Relaxed structures: Ag2CdGeTe4

In Ag2CdGeTe4, a fraction x of the Te atoms was replaced by S. Every composition used one cell of 8 atoms with 4 of these sites, and the atoms and the lattice relaxed.

Ag2CdGeTe4 (I-4), relaxed in PBEsol (VASP):
{"group": "I-4", "cell": {"a": 6.335, "c": 12.458}, "sites": [["Ag", "2a", 0, 0, 0], ["Ag", "2d", 0, 0.5, 0.75], ["Cd", "2b", 0, 0, 0.5], ["Ge", "2c", 0, 0.5, 0.25], ["Te", "8g", 0.2355, 0.2531, 0.1296]]}

Ag2CdGeTe3S (P1), relaxed in PBEsol (VASP):
8
Lattice="-3.0917 3.1567 6.0408 3.1494 -3.0427 6.0119 3.047 2.9977 -5.9819" pbc="T T T"
Te 4.534 1.335 -1.436
Te 1.432 1.556 1.597
Ge -0.129 3.018 3.098
Ag 3.155 0.097 3.156
S -1.448 1.677 4.394
Ag -2.883 3.009 5.879
Cd -0.066 0.217 5.959
Te 1.656 1.64 7.632

Ag2CdGeTe3S (P1), relaxed in r2SCAN (VASP):
8
Lattice="-3.1419 3.199 6.0559 3.196 -3.0803 6.023 3.106 3.0445 -5.9954" pbc="T T T"
Te 4.589 1.348 -1.446
Te 1.434 1.615 1.601
Ge -0.119 3.069 3.113
Ag 3.195 0.111 3.153
S -1.424 1.722 4.39
Ag -2.936 3.034 5.896
Cd -0.064 0.215 5.976
Te 1.691 1.635 7.664

Ag2CdGeTe2S2 (C2), unstable to distortion according to a learned potential, relaxed in PBEsol (VASP):
{"group": "C2", "cell": {"a": 8.436, "b": 11.627, "c": 5.967, "beta": 133.63}, "sites": [["Ag", "2a", 0, 0.9695, 0], ["Ag", "2b", 0, 0.7724, 0.5], ["Cd", "2a", 0, 0.4902, 0], ["Ge", "2b", 0, 0.2599, 0.5], ["S", "4c", 0.221, 0.3708, 0.4965], ["Te", "4c", 0.2327, 0.1332, 0.9914]]}

Ag2CdGeTe2S2 (C2), unstable to distortion according to a learned potential, relaxed in r2SCAN (VASP):
{"group": "C2", "cell": {"a": 8.651, "b": 11.562, "c": 6.062, "beta": 133.68}, "sites": [["Ag", "2a", 0, 0.9692, 0], ["Ag", "2b", 0, 0.771, 0.5], ["Cd", "2a", 0, 0.491, 0], ["Ge", "2b", 0, 0.2612, 0.5], ["S", "4c", 0.2134, 0.3703, 0.4928], ["Te", "4c", 0.2308, 0.1335, 0.9837]]}

Ag2CdGeTeS3 (P1), relaxed in PBEsol (VASP):
8
Lattice="-3.0182 2.9643 5.7006 2.9122 -2.8904 5.6083 2.9782 2.8501 -5.6628" pbc="T T T"
S 4.33 1.297 -1.531
Te 1.271 1.473 1.385
Ag 2.999 0.036 2.936
Ge -0.102 3.04 2.899
S -1.341 1.67 4.214
Ag 2.692 2.634 5.459
Cd 0.119 0.118 5.601
S 1.468 1.465 7.276

Ag2CdGeTeS3 (P1), relaxed in r2SCAN (VASP):
8
Lattice="-3.0809 2.9955 5.6961 2.952 -2.9285 5.5969 3.0578 2.9058 -5.6621" pbc="T T T"
S 4.382 1.324 -1.552
Te 1.287 1.523 1.387
Ag 3.069 0.054 2.92
Ge -0.099 3.08 2.9
S -1.33 1.716 4.208
Ag 2.744 2.678 5.439
Cd 0.096 0.103 5.603
S 1.503 1.447 7.266

Ag2CdGeS4 (I-4), relaxed in HSE06 (VASP):
{"group": "I-4", "cell": {"a": 5.813, "c": 11.028}, "sites": [["Ag", "2a", 0, 0, 0], ["Ag", "2d", 0, 0.5, 0.75], ["Cd", "2b", 0, 0, 0.5], ["Ge", "2c", 0, 0.5, 0.25], ["S", "8g", 0.2224, 0.7231, 0.3648]]}

Ag2CdGeS4 (I-4), relaxed in PBEsol (VASP):
{"group": "I-4", "cell": {"a": 5.696, "c": 11.013}, "sites": [["Ag", "2a", 0, 0, 0], ["Ag", "2d", 0, 0.5, 0.75], ["Cd", "2b", 0, 0, 0.5], ["Ge", "2c", 0, 0.5, 0.25], ["S", "8g", 0.2262, 0.2681, 0.1343]]}
